Relaxed structures from a DFT study of Te on S's site in free-standing monolayer 2H-MoS2

They can include metastable forms and reference structures, such as a clean host or a free molecule. Learned potentials proposed many of the starting structures, and made any amorphous part.

A slab (Mo36S71Te, charge +2, net moment 2 μB), relaxed in r2SCAN+rVV10:
108
Lattice="19.0338 0 0 -9.5169 16.4837 0 0 0 19" pbc="T T F"
S 3.167 1.832 7.747
S 6.342 1.827 7.707
S 9.514 1.831 7.697
S 12.694 1.831 7.703
S 15.873 1.829 7.744
S -1.578 4.571 7.744
S 1.581 4.566 7.747
S 4.754 4.577 7.713
S 7.932 4.578 7.698
S 11.103 4.575 7.696
S 14.276 4.578 7.709
S -3.171 7.322 7.703
S -0.001 7.318 7.714
S 3.173 7.325 7.705
S 6.344 7.322 7.698
S 9.514 7.327 7.694
S 12.692 7.327 7.696
S -4.76 10.076 7.697
S -1.583 10.073 7.699
S 1.586 10.068 7.699
S 4.756 10.074 7.696
S 7.934 10.076 7.697
S 11.103 10.072 7.697
S -6.342 12.824 7.707
S -3.175 12.82 7.701
S -0.003 12.822 7.697
S 3.177 12.823 7.699
S 6.346 12.82 7.704
S 9.516 12.826 7.712
S -7.934 15.574 7.749
S -4.77 15.574 7.72
S -1.586 15.569 7.701
S 1.588 15.565 7.699
S 4.766 15.573 7.714
S 7.942 15.579 7.747
S -0.001 1.834 7.849
Mo 11.102 8.238 9.25
Mo 9.521 0 9.253
Mo 12.683 0 9.26
Mo 7.931 2.748 9.255
Mo 11.1 2.743 9.253
Mo 1.624 2.762 9.338
Mo 4.775 2.751 9.275
Mo 14.266 2.751 9.27
Mo 17.41 2.77 9.337
Mo 0.002 5.509 9.293
Mo 3.178 5.506 9.274
Mo 6.35 5.492 9.257
Mo 9.52 5.496 9.25
Mo 12.682 5.498 9.254
Mo 15.853 5.502 9.27
Mo -4.758 8.246 9.253
Mo -1.591 8.247 9.26
Mo 1.588 8.243 9.261
Mo 4.763 8.247 9.254
Mo 7.928 8.243 9.251
Mo -3.172 10.985 9.254
Mo 0.003 10.992 9.253
Mo 3.17 10.99 9.252
Mo 6.343 10.982 9.254
Mo 9.521 10.986 9.257
Mo 12.688 10.988 9.255
Mo -4.752 13.733 9.265
Mo -1.588 13.737 9.255
Mo 1.586 13.732 9.253
Mo 4.76 13.734 9.261
Mo 7.924 13.727 9.273
Mo 11.108 13.72 9.274
Mo 9.524 16.447 9.338
Mo -6.339 16.481 9.299
Mo -3.167 16.478 9.265
Mo 6.335 16.475 9.293
S 6.363 1.827 10.821
S 9.517 1.831 10.809
S 12.675 1.831 10.816
S 4.772 4.59 10.824
S 7.939 4.581 10.809
S 11.099 4.577 10.807
S 14.257 4.589 10.819
S -3.181 7.339 10.817
S 3.182 7.344 10.818
S 6.349 7.326 10.809
S 9.515 7.327 10.806
S 12.687 7.33 10.807
S -0.002 7.351 10.827
S -4.76 10.074 10.809
S -1.584 10.08 10.811
S 1.587 10.077 10.811
S 4.756 10.075 10.809
S 7.932 10.069 10.808
S 11.104 10.064 10.809
S -6.332 12.806 10.82
S -3.166 12.813 10.813
S -0.001 12.821 10.809
S 3.17 12.818 10.81
S 6.335 12.803 10.818
S 9.514 12.804 10.823
S -4.741 15.557 10.831
S -1.577 15.565 10.813
S 1.582 15.562 10.81
S 4.737 15.557 10.826
S 3.228 1.829 10.86
S 15.808 1.825 10.854
S -1.607 4.629 10.854
S 1.608 4.623 10.854
S -7.9 15.521 10.858
S 7.905 15.527 10.854
Te -0.002 1.835 11.306

A slab (Mo36S71Te, charge +1, net moment 1 μB), relaxed in r2SCAN+rVV10:
108
Lattice="19.0338 0 0 -9.5169 16.4837 0 0 0 19" pbc="T T F"
S 6.339 1.829 7.708
S 9.517 1.829 7.695
S 12.694 1.829 7.707
S 4.752 4.574 7.714
S 7.928 4.576 7.694
S 11.105 4.576 7.694
S 14.281 4.575 7.714
S -3.169 7.322 7.707
S 0 7.314 7.722
S 3.169 7.322 7.708
S 6.341 7.324 7.694
S 9.516 7.326 7.688
S 12.692 7.324 7.694
S -4.757 10.074 7.695
S -1.585 10.07 7.7
S 1.585 10.07 7.7
S 4.757 10.074 7.695
S 7.931 10.076 7.694
S 11.103 10.076 7.694
S -6.346 12.825 7.708
S -3.175 12.823 7.7
S 0 12.82 7.697
S 3.175 12.823 7.7
S 6.345 12.825 7.708
S 9.517 12.828 7.715
S -4.77 15.574 7.723
S -1.59 15.568 7.7
S 1.589 15.568 7.7
S 4.769 15.574 7.722
S 3.16 1.831 7.757
S 15.874 1.83 7.756
S -1.58 4.568 7.756
S 1.579 4.567 7.757
S -7.938 15.578 7.757
S 7.937 15.578 7.757
S 0 1.831 7.864
Mo 9.517 5.495 9.243
Mo 7.93 8.241 9.244
Mo 11.103 8.24 9.244
Mo 9.517 -0.001 9.251
Mo 4.772 2.749 9.277
Mo 7.934 2.747 9.251
Mo 11.1 2.746 9.251
Mo 14.262 2.749 9.276
Mo 1.622 2.768 9.348
Mo 17.411 2.768 9.347
Mo 0 5.505 9.303
Mo 3.18 5.505 9.277
Mo 6.349 5.495 9.253
Mo 12.684 5.496 9.252
Mo 15.853 5.505 9.276
Mo -4.76 8.245 9.251
Mo -1.588 8.246 9.263
Mo 1.587 8.246 9.263
Mo 4.76 8.245 9.251
Mo -6.344 10.986 9.252
Mo -3.172 10.988 9.251
Mo 0 10.991 9.252
Mo 3.171 10.989 9.251
Mo 6.343 10.985 9.251
Mo 9.517 10.985 9.253
Mo -4.755 13.733 9.264
Mo -1.586 13.735 9.252
Mo 1.585 13.734 9.252
Mo 4.755 13.733 9.263
Mo 7.925 13.723 9.277
Mo 11.109 13.723 9.277
Mo 9.517 16.443 9.349
Mo -6.337 16.478 9.305
Mo -3.167 16.481 9.264
Mo 3.167 16.482 9.263
Mo 6.336 16.477 9.304
S 6.365 1.83 10.818
S 9.517 1.831 10.804
S 12.669 1.83 10.817
S 4.777 4.589 10.822
S 7.938 4.581 10.802
S 11.096 4.581 10.802
S 14.257 4.589 10.821
S -3.182 7.343 10.817
S 3.182 7.344 10.817
S 6.35 7.329 10.802
S 9.517 7.326 10.797
S 12.683 7.33 10.802
S 0 7.352 10.83
S -4.758 10.073 10.804
S -1.587 10.081 10.809
S 1.587 10.081 10.809
S 4.758 10.073 10.805
S 7.93 10.066 10.803
S 11.103 10.065 10.802
S -6.334 12.803 10.818
S -3.166 12.815 10.809
S 0 12.82 10.806
S 3.166 12.816 10.809
S 6.333 12.803 10.818
S 9.517 12.799 10.823
S -4.736 15.555 10.831
S -1.579 15.564 10.809
S 1.579 15.564 10.809
S 4.735 15.554 10.83
S 3.228 1.828 10.863
S 15.805 1.828 10.862
S -1.611 4.629 10.861
S 1.61 4.628 10.862
S -7.9 15.521 10.862
S 7.9 15.521 10.863
Te -0.002 1.832 11.312

A slab (Mo36S71Te), relaxed in r2SCAN+rVV10:
108
Lattice="19.0338 0 0 -9.5169 16.4837 0 0 0 19" pbc="T T F"
S 6.34 1.829 7.71
S 9.517 1.829 7.698
S 12.694 1.829 7.709
S 4.753 4.575 7.716
S 7.929 4.577 7.696
S 11.106 4.577 7.696
S 14.281 4.575 7.716
S -3.168 7.323 7.709
S 0.001 7.313 7.723
S 3.169 7.323 7.709
S 6.342 7.324 7.696
S 9.517 7.326 7.691
S 12.692 7.325 7.696
S -4.757 10.074 7.698
S -1.585 10.07 7.702
S 1.585 10.07 7.702
S 4.757 10.074 7.697
S 7.931 10.076 7.696
S 11.104 10.076 7.697
S -6.345 12.825 7.71
S -3.174 12.823 7.702
S 0 12.82 7.699
S 3.175 12.823 7.702
S 6.346 12.825 7.709
S 9.517 12.827 7.716
S -4.77 15.574 7.724
S -1.589 15.568 7.703
S 1.59 15.568 7.702
S 4.77 15.574 7.724
S 3.16 1.831 7.757
S 15.874 1.831 7.756
S -1.579 4.568 7.756
S 1.58 4.568 7.757
S -7.937 15.578 7.758
S 7.937 15.578 7.757
S 0.001 1.831 7.861
Mo 9.517 5.495 9.248
Mo 7.932 8.241 9.248
Mo 11.103 8.241 9.248
Mo 9.517 -0.002 9.255
Mo 4.772 2.749 9.28
Mo 7.935 2.747 9.256
Mo 11.1 2.747 9.255
Mo 14.262 2.748 9.279
Mo 1.623 2.769 9.35
Mo 17.412 2.768 9.349
Mo -3.18 5.506 9.279
Mo 0 5.505 9.306
Mo 3.181 5.505 9.28
Mo 6.348 5.496 9.257
Mo 12.686 5.496 9.257
Mo -4.76 8.245 9.255
Mo -1.587 8.246 9.267
Mo 1.587 8.246 9.267
Mo 4.761 8.245 9.255
Mo -6.342 10.986 9.256
Mo -3.171 10.989 9.255
Mo 0 10.99 9.256
Mo 3.172 10.989 9.255
Mo 6.343 10.985 9.255
Mo 9.517 10.985 9.257
Mo -7.925 13.723 9.28
Mo -4.755 13.733 9.268
Mo -1.585 13.735 9.256
Mo 1.585 13.735 9.256
Mo 4.755 13.732 9.267
Mo 7.926 13.723 9.28
Mo -6.336 16.478 9.307
Mo -3.167 16.482 9.267
Mo 3.168 16.481 9.267
Mo 6.336 16.478 9.307
Mo 9.517 16.442 9.35
S 6.365 1.83 10.824
S 9.518 1.831 10.811
S 12.669 1.83 10.823
S 4.777 4.589 10.827
S 7.937 4.581 10.808
S 11.097 4.581 10.808
S 14.258 4.589 10.827
S -3.181 7.344 10.823
S 3.182 7.344 10.823
S 6.35 7.33 10.808
S 9.517 7.326 10.803
S 12.684 7.33 10.808
S 0.001 7.352 10.836
S -4.758 10.073 10.811
S -1.586 10.081 10.815
S 1.587 10.081 10.815
S 4.759 10.073 10.811
S 7.93 10.066 10.809
S 11.104 10.066 10.809
S -6.333 12.803 10.824
S -3.165 12.815 10.815
S 0 12.82 10.812
S 3.166 12.816 10.815
S 6.334 12.803 10.823
S 9.517 12.799 10.828
S -4.736 15.555 10.837
S -1.579 15.564 10.815
S 1.579 15.564 10.815
S 4.736 15.554 10.836
S 3.228 1.828 10.867
S 15.806 1.828 10.867
S -1.611 4.629 10.866
S 1.611 4.629 10.866
S -7.9 15.521 10.866
S 7.9 15.521 10.867
Te 0 1.832 11.309

A slab (Mo36S71Te), relaxed in HSE06:
108
Lattice="18.902 0 0 -9.451 16.3696 0 0 0 19" pbc="T T F"
S 6.298 1.817 7.722
S 9.451 1.817 7.712
S 12.604 1.817 7.722
S 4.721 4.545 7.728
S 7.874 4.546 7.711
S 11.028 4.546 7.711
S 14.181 4.545 7.728
S -3.147 7.274 7.722
S 0 7.264 7.735
S 3.148 7.274 7.722
S 6.299 7.275 7.711
S 9.451 7.275 7.707
S 12.603 7.275 7.711
S -4.724 10.005 7.712
S -1.574 10.001 7.716
S 1.574 10.001 7.716
S 4.724 10.004 7.712
S 7.876 10.005 7.711
S 11.026 10.006 7.711
S -6.301 12.735 7.722
S -3.152 12.734 7.716
S 0 12.732 7.713
S 3.152 12.734 7.716
S 6.301 12.735 7.722
S 9.451 12.737 7.728
S -4.736 15.466 7.736
S -1.578 15.461 7.716
S 1.578 15.461 7.716
S 4.736 15.466 7.735
S 3.139 1.819 7.766
S 15.762 1.819 7.766
S -1.57 4.538 7.765
S 1.57 4.538 7.766
S -7.881 15.47 7.766
S 7.881 15.469 7.766
S 0 1.819 7.864
Mo 6.305 -0.001 9.272
Mo 9.451 -0.001 9.261
Mo 4.739 2.73 9.283
Mo 7.879 2.728 9.262
Mo 11.023 2.728 9.262
Mo 14.163 2.73 9.282
Mo 17.29 2.75 9.348
Mo 1.611 2.75 9.348
Mo -3.158 5.468 9.282
Mo 0 5.467 9.307
Mo 3.158 5.468 9.282
Mo 6.304 5.459 9.263
Mo 9.451 5.457 9.256
Mo 12.598 5.459 9.263
Mo -4.727 8.188 9.261
Mo -1.576 8.19 9.271
Mo 1.576 8.19 9.271
Mo 4.727 8.188 9.262
Mo 7.876 8.184 9.256
Mo 11.026 8.184 9.256
Mo -6.299 10.91 9.262
Mo -3.149 10.914 9.261
Mo 0 10.915 9.262
Mo 3.15 10.914 9.261
Mo 6.299 10.91 9.262
Mo 9.451 10.909 9.263
Mo -7.87 13.629 9.283
Mo -4.722 13.638 9.272
Mo -1.574 13.641 9.262
Mo 1.574 13.641 9.262
Mo 4.722 13.638 9.271
Mo 7.87 13.628 9.283
Mo 9.451 16.328 9.349
Mo -6.292 16.365 9.308
Mo 3.146 16.368 9.271
Mo 6.292 16.364 9.307
S 6.32 1.818 10.82
S 9.451 1.818 10.809
S 12.582 1.817 10.819
S 7.882 4.549 10.807
S 11.021 4.549 10.807
S 4.742 4.557 10.823
S 14.16 4.557 10.822
S -3.159 7.293 10.819
S 0 7.301 10.831
S 3.159 7.293 10.819
S 6.305 7.279 10.807
S 9.451 7.275 10.803
S 12.597 7.279 10.807
S -4.725 10.004 10.809
S -1.575 10.011 10.813
S 1.576 10.011 10.813
S 4.725 10.004 10.809
S 7.875 9.998 10.807
S 11.027 9.998 10.807
S -6.29 12.716 10.82
S -3.144 12.728 10.813
S 0 12.732 10.81
S 3.144 12.728 10.813
S 6.29 12.716 10.82
S 9.451 12.712 10.823
S -4.704 15.448 10.831
S 4.704 15.447 10.831
S -1.569 15.457 10.813
S 1.569 15.457 10.813
S 3.205 1.816 10.859
S 15.697 1.816 10.859
S -1.6 4.597 10.859
S 1.6 4.597 10.859
S -7.846 15.414 10.859
S 7.845 15.414 10.859
Te -0.001 1.82 11.293

A slab (Mo36S71Te, charge -1, net moment 1 μB), relaxed in r2SCAN+rVV10:
108
Lattice="19.0338 0 0 -9.5169 16.4837 0 0 0 19" pbc="T T F"
S 6.341 1.83 7.715
S 9.517 1.828 7.704
S 12.693 1.83 7.714
S 4.754 4.575 7.72
S 7.93 4.577 7.703
S 11.104 4.578 7.703
S 14.28 4.575 7.719
S -3.17 7.325 7.714
S 0 7.314 7.728
S 3.17 7.324 7.714
S 6.343 7.325 7.703
S 9.517 7.325 7.699
S 12.692 7.325 7.703
S -4.757 10.073 7.704
S -1.584 10.071 7.708
S 1.585 10.071 7.708
S 4.758 10.073 7.704
S 7.932 10.075 7.703
S 11.103 10.075 7.703
S -6.344 12.824 7.715
S -3.174 12.823 7.709
S 0 12.82 7.706
S 3.175 12.823 7.708
S 6.345 12.824 7.714
S 9.517 12.824 7.72
S -4.768 15.572 7.728
S -1.588 15.568 7.709
S 1.589 15.569 7.708
S 4.769 15.572 7.728
S 3.163 1.831 7.758
S 15.872 1.831 7.758
S -1.579 4.57 7.758
S 1.58 4.57 7.758
S -7.936 15.578 7.759
S 7.937 15.577 7.759
S 0 1.829 7.864
Mo 9.517 -0.001 9.26
Mo 4.772 2.749 9.281
Mo 7.935 2.747 9.259
Mo 11.099 2.747 9.259
Mo 14.262 2.749 9.28
Mo 1.625 2.769 9.347
Mo 17.409 2.768 9.348
Mo 0 5.505 9.306
Mo 3.181 5.505 9.28
Mo 6.349 5.496 9.261
Mo 9.517 5.494 9.254
Mo 12.686 5.496 9.261
Mo 15.853 5.505 9.28
Mo -4.76 8.245 9.259
Mo -1.587 8.246 9.269
Mo 1.587 8.246 9.269
Mo 4.761 8.245 9.259
Mo 7.931 8.241 9.254
Mo 11.103 8.241 9.254
Mo -6.343 10.985 9.26
Mo -3.171 10.989 9.259
Mo 0 10.99 9.26
Mo 3.172 10.989 9.259
Mo 6.344 10.985 9.259
Mo 9.517 10.984 9.261
Mo -4.754 13.733 9.27
Mo -1.585 13.736 9.261
Mo 1.586 13.736 9.26
Mo 4.755 13.733 9.27
Mo 7.927 13.722 9.281
Mo 11.108 13.722 9.281
Mo 9.517 16.44 9.349
Mo -6.335 16.478 9.307
Mo -3.168 16.482 9.27
Mo 3.168 16.482 9.27
Mo 6.336 16.478 9.306
S 6.363 1.831 10.823
S 9.517 1.83 10.813
S 12.671 1.831 10.823
S 4.776 4.588 10.827
S 7.938 4.581 10.811
S 11.097 4.581 10.811
S 14.258 4.588 10.827
S -3.182 7.343 10.823
S 3.182 7.343 10.823
S 6.349 7.33 10.811
S 9.517 7.325 10.806
S 12.685 7.33 10.81
S 0 7.35 10.835
S -4.758 10.072 10.813
S -1.585 10.081 10.816
S 1.586 10.081 10.816
S 4.758 10.072 10.813
S 7.931 10.067 10.811
S 11.103 10.067 10.811
S -6.333 12.804 10.824
S -3.166 12.817 10.817
S 0 12.819 10.814
S 3.167 12.816 10.817
S 6.334 12.805 10.823
S 9.517 12.799 10.828
S -4.736 15.554 10.836
S -1.578 15.565 10.817
S 1.579 15.565 10.817
S 4.737 15.554 10.835
S 3.229 1.828 10.864
S 15.806 1.828 10.864
S -1.61 4.628 10.863
S 1.61 4.629 10.863
S -7.9 15.521 10.864
S 7.901 15.521 10.864
Te 0 1.831 11.301

A slab (Mo36S71Te, charge -2, net moment 2 μB), relaxed in r2SCAN+rVV10:
108
Lattice="19.0338 0 0 -9.5169 16.4837 0 0 0 19" pbc="T T F"
S 6.341 1.829 7.717
S 9.517 1.83 7.706
S 12.693 1.829 7.717
S 4.754 4.576 7.722
S 7.929 4.577 7.705
S 11.105 4.577 7.704
S 14.28 4.576 7.722
S -3.169 7.324 7.717
S 0 7.314 7.731
S 3.169 7.323 7.717
S 6.343 7.325 7.704
S 9.517 7.326 7.7
S 12.691 7.325 7.704
S -4.757 10.074 7.706
S -1.585 10.07 7.711
S 1.585 10.07 7.711
S 4.757 10.074 7.706
S 7.931 10.075 7.704
S 11.103 10.075 7.705
S -6.345 12.824 7.717
S -3.174 12.823 7.711
S 0 12.82 7.708
S 3.174 12.823 7.711
S 6.345 12.824 7.717
S 9.517 12.825 7.722
S -4.769 15.574 7.731
S -1.589 15.568 7.711
S 1.589 15.568 7.711
S 4.769 15.574 7.731
S 3.162 1.831 7.762
S 15.872 1.831 7.762
S -1.58 4.569 7.762
S 1.581 4.569 7.762
S -7.935 15.577 7.762
S 7.936 15.577 7.762
S 0 1.831 7.872
Mo 9.517 -0.001 9.259
Mo 7.935 2.748 9.259
Mo 11.099 2.748 9.259
Mo 4.772 2.751 9.281
Mo 14.262 2.751 9.281
Mo 0 5.505 9.308
Mo 3.182 5.504 9.281
Mo 6.348 5.496 9.261
Mo 9.517 5.494 9.253
Mo 12.685 5.496 9.261
Mo 15.852 5.504 9.281
Mo -4.761 8.245 9.259
Mo -1.586 8.246 9.27
Mo 1.586 8.247 9.27
Mo 4.761 8.245 9.259
Mo 7.93 8.242 9.253
Mo 11.104 8.242 9.253
Mo -6.343 10.984 9.259
Mo -3.172 10.989 9.259
Mo 0 10.989 9.26
Mo 3.172 10.989 9.259
Mo 6.343 10.985 9.259
Mo 9.517 10.984 9.261
Mo -4.754 13.734 9.27
Mo -1.586 13.736 9.261
Mo 1.586 13.736 9.26
Mo 4.754 13.734 9.27
Mo 7.928 13.723 9.281
Mo 11.107 13.723 9.281
Mo -6.335 16.478 9.308
Mo -3.168 16.48 9.27
Mo 3.168 16.481 9.27
Mo 6.335 16.478 9.308
Mo 1.627 2.77 9.35
Mo 17.407 2.771 9.35
Mo 9.518 16.436 9.35
S 6.364 1.831 10.821
S 9.517 1.831 10.81
S 12.67 1.831 10.821
S 4.777 4.589 10.826
S 7.937 4.581 10.808
S 11.097 4.581 10.808
S 14.257 4.589 10.826
S -3.182 7.343 10.821
S 3.182 7.343 10.821
S 6.35 7.33 10.808
S 9.517 7.326 10.803
S 12.684 7.33 10.808
S 0 7.351 10.834
S -4.758 10.073 10.81
S -1.587 10.081 10.814
S 1.587 10.081 10.815
S 4.759 10.073 10.81
S 7.93 10.067 10.808
S 11.104 10.067 10.808
S -6.334 12.804 10.821
S -3.166 12.816 10.815
S 0 12.82 10.811
S 3.166 12.816 10.814
S 6.335 12.804 10.821
S 9.517 12.799 10.826
S -4.736 15.555 10.835
S -1.579 15.564 10.815
S 1.579 15.564 10.814
S 4.737 15.555 10.834
S 3.229 1.828 10.863
S 15.805 1.828 10.863
S -1.611 4.629 10.863
S 1.612 4.629 10.863
S -7.899 15.52 10.864
S 7.9 15.52 10.863
Te 0.001 1.831 11.3

A slab (Mo36S71Te, charge -2), relaxed in r2SCAN+rVV10:
108
Lattice="19.0338 0 0 -9.5169 16.4837 0 0 0 19" pbc="T T F"
S 6.342 1.83 7.716
S 9.518 1.83 7.705
S 12.694 1.83 7.717
S 4.755 4.576 7.721
S 7.93 4.577 7.704
S 11.107 4.578 7.704
S 14.282 4.577 7.722
S -3.168 7.324 7.717
S 0.001 7.315 7.73
S 3.17 7.324 7.716
S 6.344 7.325 7.704
S 9.518 7.326 7.699
S 12.692 7.325 7.704
S -4.756 10.075 7.706
S -1.584 10.071 7.711
S 1.587 10.071 7.71
S 4.759 10.074 7.705
S 7.932 10.076 7.704
S 11.104 10.075 7.704
S -6.344 12.825 7.717
S -3.173 12.823 7.71
S 0.001 12.821 7.708
S 3.176 12.824 7.71
S 6.346 12.825 7.717
S 9.519 12.826 7.722
S -4.768 15.574 7.73
S -1.587 15.569 7.71
S 1.591 15.568 7.71
S 4.771 15.575 7.731
S 3.162 1.832 7.761
S 15.875 1.832 7.762
S -1.579 4.57 7.762
S 1.581 4.569 7.762
S -7.935 15.578 7.762
S 7.938 15.578 7.762
S 0.001 1.831 7.871
Mo 9.518 0 9.259
Mo 7.936 2.748 9.258
Mo 11.1 2.749 9.258
Mo 4.773 2.751 9.28
Mo 14.264 2.752 9.281
Mo 0.001 5.506 9.307
Mo 3.184 5.504 9.28
Mo 6.35 5.497 9.26
Mo 9.519 5.494 9.252
Mo 12.687 5.497 9.26
Mo 15.853 5.505 9.281
Mo -4.76 8.246 9.259
Mo -1.585 8.247 9.27
Mo 1.587 8.248 9.27
Mo 4.762 8.245 9.258
Mo 7.931 8.243 9.252
Mo 11.104 8.242 9.252
Mo -6.341 10.985 9.259
Mo -3.17 10.99 9.259
Mo 0.002 10.989 9.26
Mo 3.173 10.99 9.259
Mo 6.345 10.985 9.259
Mo 9.518 10.985 9.26
Mo -4.753 13.734 9.27
Mo -1.585 13.737 9.26
Mo 1.587 13.736 9.26
Mo 4.756 13.735 9.27
Mo 7.929 13.723 9.281
Mo 11.108 13.724 9.281
Mo 9.519 16.437 9.35
Mo -6.334 16.478 9.307
Mo -3.167 16.481 9.269
Mo 3.17 16.481 9.27
Mo 6.337 16.479 9.308
Mo 1.627 2.77 9.35
Mo 17.409 2.772 9.35
S 6.365 1.831 10.82
S 9.518 1.832 10.809
S 12.671 1.832 10.821
S 4.778 4.589 10.825
S 7.938 4.581 10.807
S 11.099 4.582 10.807
S 14.259 4.59 10.826
S -3.181 7.343 10.821
S 3.183 7.343 10.82
S 6.351 7.33 10.807
S 9.518 7.326 10.803
S 12.685 7.33 10.808
S 0.001 7.352 10.834
S -4.757 10.074 10.81
S -1.585 10.081 10.814
S 1.589 10.081 10.814
S 4.76 10.073 10.81
S 7.932 10.067 10.807
S 11.105 10.066 10.808
S -6.334 12.804 10.821
S -3.165 12.817 10.814
S 0.001 12.821 10.811
S 3.168 12.817 10.814
S 6.336 12.804 10.821
S 9.519 12.8 10.825
S -4.735 15.555 10.834
S -1.578 15.565 10.814
S 1.581 15.565 10.814
S 4.738 15.556 10.834
S 3.23 1.828 10.862
S 15.807 1.829 10.863
S -1.61 4.631 10.863
S 1.612 4.63 10.862
S -7.897 15.521 10.862
S 7.902 15.521 10.863
Te 0.001 1.831 11.301

A slab (Mo36S71Te), relaxed in rev-vdW-DF2:
108
Lattice="19.0201 0 0 -9.5101 16.4719 0 0 0 19" pbc="T T F"
S 3.158 1.831 7.741
S 6.337 1.829 7.696
S 9.51 1.829 7.685
S 12.684 1.828 7.696
S 15.862 1.83 7.74
S -1.579 4.566 7.74
S 1.579 4.565 7.741
S 4.75 4.573 7.702
S 7.923 4.574 7.685
S 11.097 4.575 7.685
S 14.269 4.573 7.701
S -3.167 7.319 7.695
S 0 7.309 7.709
S 3.167 7.319 7.695
S 6.338 7.32 7.684
S 9.51 7.321 7.681
S 12.682 7.32 7.685
S -4.754 10.067 7.685
S -1.584 10.064 7.689
S 1.584 10.064 7.689
S 4.754 10.067 7.685
S 7.925 10.068 7.685
S 11.095 10.069 7.685
S -6.34 12.815 7.696
S -3.172 12.814 7.69
S 0 12.812 7.687
S 3.172 12.814 7.689
S 6.34 12.815 7.696
S 9.51 12.817 7.702
S -7.932 15.568 7.742
S -4.766 15.563 7.71
S -1.588 15.557 7.69
S 1.588 15.557 7.689
S 4.766 15.563 7.709
S 7.931 15.568 7.741
S 0 1.83 7.841
Mo 9.51 5.491 9.25
Mo 7.925 8.236 9.25
Mo 11.094 8.236 9.25
Mo 6.345 -0.001 9.266
Mo 9.51 -0.001 9.255
Mo 12.676 -0.002 9.265
Mo 4.769 2.747 9.277
Mo 7.929 2.745 9.255
Mo 11.092 2.745 9.255
Mo 14.251 2.747 9.276
Mo 1.62 2.767 9.345
Mo 17.4 2.766 9.344
Mo 0 5.502 9.302
Mo 3.178 5.502 9.276
Mo 6.344 5.493 9.257
Mo 12.676 5.493 9.257
Mo 15.842 5.502 9.276
Mo -4.757 8.239 9.255
Mo -1.586 8.241 9.265
Mo 1.586 8.241 9.265
Mo 4.757 8.239 9.255
Mo -6.338 10.978 9.255
Mo -3.169 10.982 9.255
Mo 0 10.983 9.256
Mo 3.169 10.982 9.255
Mo 6.338 10.978 9.255
Mo 9.51 10.977 9.257
Mo -4.752 13.724 9.266
Mo -1.584 13.726 9.256
Mo 1.584 13.726 9.256
Mo 4.751 13.723 9.265
Mo 7.92 13.714 9.277
Mo 11.1 13.714 9.276
Mo 9.51 16.432 9.345
Mo -6.331 16.467 9.303
Mo 6.331 16.467 9.303
S 6.359 1.83 10.834
S 9.51 1.83 10.823
S 12.661 1.829 10.833
S 4.771 4.586 10.837
S 7.931 4.578 10.821
S 11.089 4.578 10.821
S 14.249 4.585 10.837
S -3.179 7.338 10.833
S 0 7.347 10.845
S 3.179 7.339 10.833
S 6.345 7.325 10.821
S 9.51 7.321 10.817
S 12.675 7.325 10.821
S -4.754 10.066 10.823
S -1.585 10.074 10.827
S 1.585 10.074 10.826
S 4.754 10.067 10.823
S 7.924 10.06 10.821
S 11.096 10.06 10.821
S -6.33 12.795 10.834
S -3.164 12.807 10.827
S 0 12.812 10.824
S 3.164 12.807 10.827
S 6.329 12.795 10.833
S 9.51 12.792 10.837
S -4.733 15.544 10.846
S 4.732 15.544 10.846
S -1.578 15.554 10.827
S 1.578 15.553 10.827
S 3.225 1.827 10.875
S 15.795 1.827 10.874
S -1.609 4.626 10.874
S 1.609 4.626 10.874
S -7.894 15.511 10.874
S 7.894 15.511 10.874
Te -0.001 1.831 11.319
